Relaxed point defects in MgAl6GeN8 (P21)

Each is one defect in a periodic cell, named by the atoms that it adds and removes. Nearby atoms may have rearranged, and its site needn't be the most stable one. Unless it was free, the lattice is the bulk crystal's, which may come from another functional.

One N vacancy (Al96Ge16Mg16N127, charge +3), loosely relaxed in r2SCAN:
255
Lattice="6.2874 -10.0487 0.0033 6.2874 10.0487 0.0033 0.182 0 21.6941" pbc="T T T"
N 6.977 -8.12 0.422
N 7.006 -3.122 0.391
N 6.916 1.898 0.408
N 6.97 6.936 0.396
Mg 3.918 -4.956 0.528
Ge 7.092 -4.974 0.466
Mg 3.918 -0.486 0.541
Ge 7.091 0.023 0.455
Mg 10.226 0.022 0.544
Ge 0.781 0.08 0.476
Mg 3.915 5.075 0.52
Ge 7.1 5.102 0.481
N 10.294 -2.955 0.581
N 3.988 -2.845 0.563
N 10.303 2.066 0.596
Mg 7.121 -7.503 2.336
N 7.179 -5.44 2.299
Mg 7.162 -2.498 2.317
N 0.894 -0.409 2.298
N 7.174 -0.403 2.288
Mg 7.159 2.542 2.332
N 7.169 4.604 2.294
Mg 7.147 7.563 2.324
Ge 4.038 -2.477 2.442
Ge 10.324 -2.438 2.399
Ge 10.322 2.586 2.406
N 4.015 -5.59 2.461
N 4.02 -0.577 2.51
N 10.305 -0.58 2.475
N 4.014 4.419 2.463
Ge 4.023 2.658 2.839
N 5.5 -8.119 3.336
Al 5.586 -4.979 3.286
Al 8.697 -4.949 3.302
N 2.525 -3.099 3.299
N 5.524 -3.099 3.331
N 8.831 -3.096 3.294
Al 2.439 0.004 3.308
Al 5.605 0.005 3.302
Al 8.749 0.054 3.289
Al 11.869 0.055 3.292
N 2.485 1.903 3.339
N 8.818 1.934 3.293
Al 5.627 5.102 3.295
Al 8.745 5.067 3.295
N 5.504 6.95 3.324
N 5.545 1.9 3.37
Al 5.567 -7.501 5.107
N 5.607 -5.597 5.063
N 8.724 -5.605 5.061
Al 2.457 -2.487 5.1
Al 5.585 -2.486 5.114
Al 8.753 -2.474 5.09
N 2.431 -0.578 5.078
N 5.611 -0.578 5.076
N 8.722 -0.571 5.06
N 11.893 -0.573 5.065
Al 8.757 2.544 5.09
N 5.603 4.442 5.056
N 8.719 4.45 5.064
Al 5.577 7.575 5.102
Al 5.613 2.549 5.188
Al 2.423 2.552 5.181
N 7.174 -3.092 5.933
N 7.16 6.955 5.934
N 7.144 -8.124 5.954
Al 4.02 -4.996 5.957
Al 7.156 -4.995 5.974
N 4.018 -3.087 5.97
N 10.305 -3.087 5.971
Al 0.865 0.014 5.976
Al 4.02 0.015 5.967
Al 7.175 0.014 5.977
Al 10.307 0.03 5.959
N 4.016 1.936 5.975
N 7.186 1.925 5.951
N 10.302 1.937 5.977
Al 4.02 5.062 5.963
Al 7.17 5.052 5.973
N 4.02 -5.608 7.736
N 7.165 -5.611 7.744
N 0.874 -0.588 7.746
N 4.021 -0.584 7.743
N 7.168 -0.588 7.748
N 10.308 -0.585 7.738
N 4.02 4.437 7.735
N 7.163 4.437 7.743
Al 7.154 -7.519 7.769
Al 4.019 -2.496 7.765
Al 7.169 -2.497 7.753
Al 10.307 -2.493 7.766
Al 4.019 2.53 7.782
Al 7.177 2.529 7.767
Al 10.305 2.531 7.768
Al 7.163 7.552 7.753
N 5.589 -8.126 8.622
Al 5.589 -5.008 8.63
Al 8.735 -5.008 8.635
N 2.444 -3.1 8.616
N 5.597 -3.1 8.616
N 8.735 -3.102 8.621
Al 2.446 0.012 8.633
Al 5.595 0.011 8.632
Al 8.74 0.013 8.635
Al 11.876 0.013 8.635
N 2.441 1.923 8.618
N 5.598 1.923 8.616
N 8.737 1.922 8.627
Al 5.592 5.041 8.631
Al 8.737 5.041 8.633
N 5.593 6.947 8.617
Al 5.59 -7.525 10.417
N 5.591 -5.617 10.41
N 8.735 -5.618 10.416
Al 2.445 -2.502 10.415
Al 5.594 -2.502 10.415
Al 8.734 -2.502 10.418
N 2.447 -0.593 10.414
N 5.592 -0.593 10.413
N 8.737 -0.594 10.416
N 11.877 -0.594 10.415
Al 2.444 2.522 10.417
Al 5.594 2.522 10.417
Al 8.736 2.523 10.421
N 5.591 4.431 10.41
N 8.735 4.432 10.415
Al 5.592 7.547 10.415
N 7.16 -8.13 11.287
Al 4.021 -5.013 11.288
Al 7.16 -5.014 11.291
N 4.018 -3.104 11.284
N 7.163 -3.106 11.288
N 10.306 -3.106 11.288
Al 0.872 0.009 11.288
Al 4.02 0.009 11.288
Al 7.163 0.009 11.29
Al 10.309 0.009 11.292
N 4.018 1.918 11.28
N 7.164 1.918 11.285
N 10.307 1.919 11.288
Al 4.021 5.035 11.288
Al 7.161 5.035 11.29
N 7.161 6.943 11.289
Al 7.16 -7.525 13.073
N 4.023 -5.616 13.079
N 7.159 -5.617 13.083
Al 4.018 -2.501 13.073
Al 7.163 -2.502 13.075
Al 10.306 -2.501 13.075
N 0.871 -0.592 13.079
N 4.023 -0.592 13.079
N 7.162 -0.593 13.082
N 10.312 -0.593 13.081
Al 4.018 2.523 13.067
Al 7.165 2.523 13.069
Al 10.309 2.525 13.071
N 4.023 4.431 13.078
N 7.16 4.432 13.082
Al 7.161 7.548 13.076
Al 8.736 -5.011 13.939
Al 2.447 0.012 13.934
Al 5.591 0.009 13.949
Al 8.739 0.011 13.937
N 2.445 1.921 13.949
N 5.591 1.919 13.942
Al 8.736 5.039 13.939
N 5.589 -8.127 13.955
Al 5.59 -5.012 13.956
N 2.446 -3.102 13.957
N 5.591 -3.104 13.955
N 8.736 -3.103 13.961
Al 11.877 0.011 13.958
N 8.739 1.921 13.95
Al 5.59 5.038 13.952
N 5.589 6.946 13.957
Al 5.589 -7.519 15.73
N 8.74 -5.608 15.728
Al 2.447 -2.491 15.739
Al 5.594 -2.5 15.731
Al 8.739 -2.491 15.741
N 2.449 -0.583 15.723
N 8.747 -0.584 15.724
Al 2.444 2.533 15.725
Al 5.594 2.529 15.71
Al 8.75 2.534 15.723
N 8.738 4.441 15.73
Al 5.59 7.556 15.733
N 5.59 -5.611 15.771
N 5.592 -0.591 15.762
N 11.876 -0.586 15.771
N 5.59 4.436 15.766
N 7.147 -8.119 16.625
Al 4.006 -5.001 16.61
Al 7.18 -4.999 16.597
N 4.033 -3.097 16.628
N 7.154 -3.096 16.632
N 10.322 -3.091 16.642
Al 0.887 0.025 16.589
Al 4.009 0.017 16.594
Al 7.183 0.011 16.585
Al 10.296 0.025 16.614
N 4.037 1.924 16.603
N 7.159 1.919 16.595
N 10.32 1.933 16.641
Al 4.006 5.055 16.6
Al 7.176 5.056 16.59
N 7.148 6.956 16.638
Al 4 2.565 18.343
Al 7.227 2.557 18.324
Al 7.152 -7.491 18.389
N 3.927 -5.618 18.408
N 7.257 -5.62 18.377
Al 4.011 -2.485 18.395
Al 7.182 -2.484 18.405
Al 10.297 -2.462 18.41
N 0.957 -0.591 18.37
N 3.932 -0.605 18.391
N 7.262 -0.607 18.362
N 10.222 -0.585 18.411
Al 10.306 2.554 18.414
N 3.942 4.427 18.398
N 7.239 4.423 18.376
Al 7.165 7.587 18.407
N 2.446 -3.104 19.22
N 8.747 -3.113 19.244
N 2.462 1.915 19.163
N 8.729 1.927 19.235
Ge 8.732 -4.976 19.295
Mg 5.609 -0.045 19.338
Ge 2.439 0.054 19.259
Ge 8.722 0.055 19.289
N 5.593 2.044 19.301
Mg 5.593 5.102 19.319
Ge 8.719 5.078 19.296
N 5.582 -7.948 19.416
Mg 5.606 -5.02 19.363
N 5.583 -2.938 19.387
Mg 11.891 0.019 19.379
N 5.577 7.138 19.407
Ge 5.985 2.662 20.943
Mg 2.392 2.512 21.026
N 8.777 -5.529 21.14
Mg 2.498 -2.485 21.124
N 8.765 -0.413 21.129
N 2.478 -0.348 21.126
N 8.732 4.564 21.133
Ge 5.658 -7.452 21.241
Ge 5.715 -2.482 21.198
Mg 8.847 -2.471 21.16
Mg 8.883 2.507 21.172
Ge 5.665 7.613 21.232
N 5.769 -5.601 21.309
N 5.8 -0.606 21.273
N 12.071 -0.593 21.31
N 5.753 4.408 21.28

One N vacancy (Al96Ge16Mg16N127, charge +1), loosely relaxed in r2SCAN:
255
Lattice="6.2874 -10.0487 0.0033 6.2874 10.0487 0.0033 0.182 0 21.6941" pbc="T T T"
N 7.003 -8.134 0.402
N 6.997 -3.129 0.389
N 6.938 1.895 0.402
N 6.982 6.919 0.389
Mg 3.919 -5.011 0.527
Ge 7.092 -4.979 0.459
Mg 3.951 -0.108 0.547
Ge 7.091 0.045 0.465
Mg 10.223 0.007 0.537
Ge 0.793 0.065 0.469
Mg 3.921 5.087 0.528
Ge 7.08 5.069 0.462
N 4.001 -2.943 0.571
N 10.291 -2.938 0.576
N 10.295 2.059 0.579
Mg 7.137 -7.519 2.324
N 7.175 -5.448 2.295
Mg 7.159 -2.513 2.313
N 0.889 -0.431 2.294
N 7.181 -0.432 2.297
Mg 7.155 2.524 2.318
N 7.176 4.596 2.293
Mg 7.148 7.536 2.313
Ge 4.035 -2.47 2.396
Ge 10.323 -2.452 2.395
Ge 4.029 2.556 2.423
Ge 10.321 2.566 2.393
N 4.01 4.412 2.45
N 4.014 -5.615 2.468
N 4.017 -0.588 2.482
N 10.304 -0.591 2.479
N 5.504 -8.134 3.326
Al 5.586 -4.984 3.271
Al 8.728 -4.987 3.278
N 2.534 -3.105 3.29
N 5.51 -3.106 3.322
N 8.83 -3.114 3.293
Al 2.444 0.023 3.284
Al 5.599 0.023 3.279
Al 8.744 0.041 3.282
Al 11.875 0.041 3.278
N 2.522 1.907 3.29
N 5.509 1.903 3.316
N 8.82 1.919 3.291
Al 5.595 5.059 3.266
Al 8.74 5.062 3.28
N 5.503 6.93 3.321
Al 5.575 -7.507 5.087
N 5.604 -5.601 5.059
N 8.722 -5.604 5.058
Al 2.459 -2.486 5.074
Al 5.579 -2.486 5.089
Al 8.749 -2.486 5.075
N 2.432 -0.579 5.064
N 5.607 -0.579 5.064
N 8.721 -0.579 5.063
N 11.893 -0.58 5.063
Al 2.459 2.544 5.086
Al 5.576 2.543 5.095
Al 8.75 2.541 5.073
N 5.601 4.444 5.052
N 8.72 4.448 5.063
Al 5.578 7.563 5.085
N 7.164 -8.118 5.929
Al 4.019 -4.997 5.943
N 7.166 -3.094 5.93
Al 4.019 0.024 5.944
Al 10.307 0.027 5.945
N 7.164 1.932 5.926
Al 4.019 5.054 5.942
N 7.164 6.954 5.93
Al 7.161 -5.002 5.954
N 4.015 -3.088 5.967
N 10.304 -3.089 5.971
Al 0.872 0.02 5.953
Al 7.165 0.021 5.956
N 4.015 1.935 5.965
N 10.302 1.937 5.971
Al 7.161 5.046 5.953
Al 7.164 -7.516 7.739
N 4.019 -5.604 7.734
N 7.165 -5.606 7.739
Al 7.166 -2.493 7.737
N 0.875 -0.582 7.738
N 4.02 -0.58 7.734
N 7.164 -0.582 7.741
N 10.307 -0.58 7.736
Al 7.165 2.532 7.738
N 4.02 4.444 7.732
N 7.162 4.442 7.738
Al 7.163 7.556 7.737
Al 4.018 -2.491 7.751
Al 10.306 -2.49 7.755
Al 4.018 2.534 7.754
Al 10.305 2.534 7.754
N 5.594 -8.119 8.615
Al 5.591 -5.005 8.62
Al 8.736 -5.005 8.624
N 2.443 -3.096 8.615
N 5.594 -3.095 8.615
N 8.732 -3.096 8.619
Al 2.447 0.018 8.62
Al 5.591 0.019 8.621
Al 8.736 0.019 8.624
Al 11.877 0.019 8.624
N 2.443 1.929 8.615
N 5.594 1.929 8.614
N 8.731 1.929 8.619
Al 5.591 5.044 8.621
Al 8.735 5.043 8.624
N 5.594 6.953 8.616
Al 5.592 -7.521 10.411
N 5.591 -5.611 10.408
N 8.735 -5.611 10.413
Al 2.445 -2.498 10.41
Al 5.593 -2.497 10.411
Al 8.733 -2.497 10.414
N 2.448 -0.587 10.409
N 5.591 -0.587 10.409
N 8.736 -0.587 10.413
N 11.878 -0.587 10.412
Al 2.446 2.527 10.41
Al 5.593 2.528 10.411
Al 8.733 2.528 10.414
N 5.591 4.438 10.408
N 8.735 4.438 10.413
Al 5.592 7.552 10.411
N 7.162 -8.124 11.289
Al 4.021 -5.01 11.289
Al 7.161 -5.01 11.292
N 4.019 -3.099 11.285
N 7.163 -3.1 11.29
N 10.306 -3.099 11.29
Al 0.874 0.014 11.287
Al 4.021 0.014 11.288
Al 7.162 0.014 11.291
Al 10.309 0.015 11.292
N 4.019 1.925 11.285
N 7.163 1.924 11.29
N 10.306 1.925 11.289
Al 4.021 5.039 11.289
Al 7.161 5.039 11.292
N 7.162 6.949 11.29
Al 7.164 -7.521 13.079
N 4.025 -5.611 13.081
N 7.162 -5.611 13.084
Al 4.02 -2.497 13.078
Al 7.165 -2.497 13.081
Al 10.307 -2.497 13.082
N 0.874 -0.587 13.079
N 4.025 -0.587 13.08
N 7.163 -0.587 13.083
N 10.313 -0.587 13.084
Al 4.021 2.528 13.077
Al 7.165 2.528 13.081
Al 10.307 2.528 13.082
N 4.025 4.438 13.08
N 7.162 4.438 13.084
Al 7.164 7.552 13.081
Al 8.738 -5.006 13.95
Al 2.451 0.017 13.945
Al 8.739 0.018 13.949
N 5.592 -8.122 13.96
Al 5.592 -5.009 13.965
N 2.448 -3.096 13.963
N 5.592 -3.098 13.96
N 8.736 -3.096 13.967
Al 5.593 0.015 13.963
Al 11.88 0.016 13.967
N 2.448 1.928 13.959
N 5.593 1.926 13.959
N 8.736 1.929 13.967
Al 5.592 5.041 13.964
Al 8.738 5.042 13.951
N 5.592 6.951 13.961
Al 5.593 -7.517 15.746
N 8.741 -5.603 15.733
Al 5.596 -2.493 15.746
N 2.454 -0.578 15.728
N 8.743 -0.576 15.732
Al 2.449 2.537 15.749
Al 5.596 2.532 15.743
N 8.741 4.447 15.735
Al 5.595 7.557 15.747
N 5.592 -5.607 15.773
Al 2.451 -2.487 15.755
Al 8.738 -2.486 15.759
N 5.594 -0.583 15.769
N 11.88 -0.582 15.775
Al 8.74 2.538 15.76
N 5.592 4.442 15.77
N 7.152 -8.117 16.64
Al 4.009 -4.998 16.627
Al 7.181 -4.997 16.615
N 4.037 -3.091 16.637
N 7.153 -3.092 16.642
N 10.324 -3.09 16.642
Al 0.893 0.025 16.61
Al 4.011 0.024 16.62
Al 7.181 0.025 16.613
Al 10.297 0.026 16.631
N 4.035 1.931 16.628
N 7.151 1.933 16.644
N 10.325 1.934 16.645
Al 4.009 5.053 16.623
Al 7.178 5.052 16.615
N 7.153 6.958 16.643
Al 7.165 -7.494 18.425
N 3.933 -5.616 18.411
N 7.255 -5.622 18.383
Al 4.017 -2.477 18.419
Al 7.174 -2.479 18.429
Al 10.305 -2.476 18.426
N 0.964 -0.598 18.379
N 3.937 -0.597 18.405
N 7.255 -0.602 18.377
N 10.224 -0.596 18.414
Al 4.016 2.553 18.4
Al 7.179 2.557 18.428
Al 10.306 2.554 18.429
N 3.936 4.427 18.404
N 7.248 4.43 18.383
Al 7.169 7.573 18.431
N 2.456 -3.102 19.233
N 8.745 -3.114 19.239
N 2.46 1.919 19.212
N 8.742 1.918 19.232
Ge 8.73 -4.979 19.314
Ge 2.441 0.055 19.292
Ge 8.724 0.054 19.307
Ge 8.722 5.077 19.316
N 5.585 -7.957 19.411
Mg 5.607 -5.017 19.382
N 5.582 -2.937 19.405
Mg 5.61 -0.003 19.375
Mg 11.894 0.015 19.385
N 5.571 2.077 19.391
Mg 5.601 5.03 19.383
N 5.58 7.109 19.409
N 8.775 -5.515 21.14
N 2.494 -0.389 21.139
N 8.759 -0.433 21.131
Mg 2.545 2.498 21.133
N 8.743 4.559 21.13
Ge 5.676 -7.477 21.243
Mg 2.539 -2.486 21.163
Ge 5.685 -2.472 21.234
Mg 8.835 -2.483 21.164
Mg 8.82 2.506 21.173
Ge 5.64 2.553 21.229
Ge 5.678 7.599 21.236
N 5.777 -5.628 21.307
N 5.787 -0.613 21.3
N 12.076 -0.603 21.305
N 5.746 4.396 21.318

One N vacancy (Al96Ge16Mg16N127, charge -1), loosely relaxed in r2SCAN:
255
Lattice="6.2874 -10.0487 0.0033 6.2874 10.0487 0.0033 0.182 0 21.6941" pbc="T T T"
N 6.858 1.891 0.346
N 7.027 -8.14 0.389
N 6.991 -3.143 0.388
Ge 7.057 0.06 0.448
Ge 7.055 5.024 0.434
N 6.996 6.893 0.38
Mg 3.912 -5.05 0.529
Ge 7.094 -4.996 0.466
Mg 10.219 -0.01 0.532
Ge 0.813 0.058 0.471
N 4.004 -3.004 0.58
N 10.292 -2.964 0.576
Mg 3.993 0.169 0.574
N 10.286 2.046 0.563
Mg 3.943 5.025 0.556
Mg 7.153 -7.543 2.336
N 7.161 -5.461 2.306
Mg 7.14 -2.517 2.309
N 0.878 -0.453 2.297
N 7.157 -0.436 2.291
Ge 3.894 2.45 2.336
Mg 7.061 2.498 2.281
N 7.157 4.582 2.288
Mg 7.141 7.506 2.307
Ge 4.02 -2.464 2.38
Ge 10.311 -2.477 2.396
Ge 10.298 2.549 2.382
N 4.001 -5.635 2.476
N 3.995 -0.598 2.478
N 10.289 -0.607 2.48
N 3.982 4.393 2.489
N 5.481 -8.146 3.323
Al 5.575 -4.993 3.264
Al 8.733 -5.011 3.287
N 2.527 -3.121 3.296
N 5.493 -3.116 3.326
N 8.809 -3.118 3.3
Al 2.426 0.037 3.305
Al 5.569 0.046 3.281
Al 8.718 0.033 3.266
Al 11.866 0.029 3.268
N 8.783 1.914 3.274
Al 5.555 5.019 3.261
Al 8.717 5.046 3.265
N 5.494 6.915 3.327
N 2.432 1.89 3.439
N 5.456 1.902 3.355
Al 5.568 -7.513 5.082
N 5.597 -5.605 5.065
N 8.707 -5.594 5.096
Al 2.453 -2.496 5.07
Al 5.567 -2.487 5.082
Al 8.737 -2.489 5.069
N 2.423 -0.6 5.09
N 5.592 -0.586 5.076
N 8.708 -0.578 5.065
N 11.886 -0.584 5.067
Al 2.434 2.546 5.133
Al 5.547 2.537 5.082
Al 8.724 2.535 5.056
N 5.592 4.444 5.076
N 8.708 4.443 5.065
Al 5.572 7.555 5.079
Al 4.008 -5.002 5.933
N 7.154 -3.09 5.94
Al 4.007 0.03 5.946
Al 10.297 0.026 5.935
N 7.151 1.932 5.939
Al 7.15 5.042 5.95
Al 4.011 5.054 5.943
N 7.156 6.95 5.939
N 7.13 -8.119 5.98
Al 7.149 -4.998 5.959
N 4.009 -3.096 5.976
N 10.295 -3.083 5.978
Al 0.864 0.022 5.958
Al 7.15 0.024 5.951
N 4.003 1.935 6.008
N 10.285 1.936 5.968
N 4.015 -5.603 7.737
Al 4.014 -2.488 7.749
Al 7.16 -2.487 7.735
N 4.016 -0.579 7.748
N 7.16 -0.577 7.748
N 10.303 -0.575 7.74
Al 7.158 2.534 7.733
Al 10.298 2.535 7.746
N 7.16 4.446 7.747
N 4.016 4.452 7.749
Al 7.161 7.557 7.735
Al 7.15 -7.511 7.755
N 7.157 -5.599 7.756
Al 10.302 -2.486 7.752
N 0.871 -0.582 7.751
Al 4.015 2.54 7.767
N 5.58 -8.115 8.628
Al 5.584 -4.998 8.62
Al 8.731 -4.997 8.625
N 2.441 -3.092 8.622
N 5.59 -3.089 8.623
N 8.727 -3.087 8.626
Al 2.444 0.025 8.622
Al 5.588 0.026 8.621
Al 8.732 0.025 8.621
Al 11.873 0.024 8.624
N 2.436 1.936 8.633
N 5.593 1.935 8.629
N 8.726 1.934 8.623
Al 5.589 5.05 8.621
Al 8.732 5.047 8.62
N 5.591 6.96 8.622
Al 5.591 -7.511 10.411
N 5.593 -5.6 10.413
N 8.737 -5.6 10.421
Al 2.448 -2.488 10.41
Al 5.595 -2.486 10.412
Al 8.736 -2.487 10.414
N 2.45 -0.578 10.417
N 5.595 -0.577 10.415
N 8.739 -0.577 10.417
N 11.881 -0.579 10.417
Al 2.446 2.538 10.416
Al 5.597 2.538 10.414
Al 8.736 2.536 10.41
N 5.595 4.448 10.415
N 8.739 4.447 10.416
Al 5.595 7.561 10.411
N 7.161 -8.113 11.292
Al 4.025 -4.997 11.288
Al 7.163 -4.998 11.292
N 4.022 -3.087 11.289
N 7.165 -3.088 11.294
N 10.309 -3.088 11.293
Al 0.876 0.025 11.29
Al 4.024 0.026 11.29
Al 7.166 0.026 11.292
Al 10.313 0.025 11.294
N 4.021 1.936 11.287
N 7.168 1.935 11.29
N 10.309 1.935 11.288
Al 7.166 5.05 11.292
Al 4.024 5.05 11.291
N 7.166 6.96 11.294
Al 7.168 -7.508 13.08
N 4.035 -5.598 13.077
N 7.167 -5.598 13.083
Al 4.027 -2.483 13.082
Al 7.171 -2.484 13.086
Al 10.314 -2.486 13.086
N 0.88 -0.575 13.081
N 4.032 -0.574 13.081
N 7.171 -0.575 13.084
N 10.323 -0.577 13.084
Al 4.026 2.539 13.079
Al 7.176 2.539 13.079
Al 10.32 2.541 13.076
N 4.031 4.45 13.08
N 7.172 4.451 13.083
Al 7.171 7.564 13.085
Al 2.456 0.03 13.95
N 2.45 1.939 13.949
N 5.601 1.938 13.944
N 8.755 1.938 13.946
Al 8.75 5.057 13.949
N 5.599 -8.111 13.957
Al 5.6 -4.997 13.971
Al 8.743 -4.995 13.953
N 2.456 -3.083 13.962
N 5.599 -3.086 13.961
N 8.742 -3.085 13.966
Al 5.601 0.029 13.967
Al 8.749 0.029 13.952
Al 11.888 0.026 13.976
Al 5.6 5.05 13.967
N 5.599 6.962 13.961
N 8.748 -5.595 15.726
N 2.462 -0.571 15.726
N 8.759 -0.576 15.726
Al 2.455 2.544 15.747
Al 5.615 2.537 15.738
Al 8.769 2.547 15.737
N 8.762 4.458 15.72
Al 5.609 -7.51 15.751
N 5.604 -5.6 15.768
Al 2.462 -2.476 15.763
Al 5.606 -2.484 15.755
Al 8.748 -2.482 15.767
N 5.605 -0.576 15.764
N 11.893 -0.575 15.775
N 5.607 4.45 15.764
Al 5.605 7.565 15.755
N 7.163 -8.113 16.636
Al 4.022 -4.992 16.634
Al 7.192 -4.995 16.626
N 4.046 -3.085 16.637
N 7.163 -3.091 16.641
N 10.333 -3.089 16.637
Al 0.906 0.03 16.627
Al 4.021 0.033 16.625
Al 7.197 0.034 16.614
Al 10.309 0.028 16.639
N 4.038 1.934 16.583
N 7.198 1.936 16.576
N 10.342 1.937 16.633
Al 4.018 5.053 16.627
Al 7.199 5.066 16.609
N 7.165 6.97 16.639
Al 7.192 -7.5 18.44
N 3.956 -5.619 18.404
N 7.265 -5.625 18.382
Al 4.034 -2.473 18.433
Al 7.181 -2.486 18.444
Al 10.318 -2.49 18.436
N 0.986 -0.602 18.387
N 3.95 -0.598 18.398
N 7.271 -0.615 18.365
N 10.237 -0.608 18.41
Al 4.057 2.541 18.374
Al 10.333 2.55 18.432
Al 7.228 2.566 18.362
N 3.942 4.425 18.391
N 7.291 4.446 18.353
Al 7.185 7.568 18.446
N 2.475 -3.1 19.244
N 8.756 -3.127 19.238
N 2.486 1.921 19.2
N 8.771 1.911 19.205
N 5.669 2.081 19.178
Ge 8.746 -5 19.33
Ge 8.733 0.05 19.306
Ge 2.467 0.064 19.314
Ge 8.744 5.076 19.323
N 5.605 -7.972 19.404
Mg 5.621 -5.026 19.396
N 5.591 -2.951 19.408
Mg 5.627 0.03 19.371
Mg 11.908 -0.001 19.396
Mg 5.627 4.987 19.38
N 5.594 7.092 19.403
N 8.776 -5.522 21.148
N 8.749 -0.445 21.124
Ge 5.47 2.468 21.077
N 8.749 4.535 21.118
Ge 5.692 -7.494 21.246
Mg 2.563 -2.469 21.19
Mg 8.832 -2.5 21.173
N 2.529 -0.383 21.159
Mg 2.68 2.467 21.186
Mg 8.767 2.482 21.166
Ge 5.687 7.572 21.243
N 5.777 -5.648 21.312
Ge 5.667 -2.474 21.251
N 5.753 -0.629 21.303
N 12.086 -0.622 21.312
N 5.743 4.363 21.288
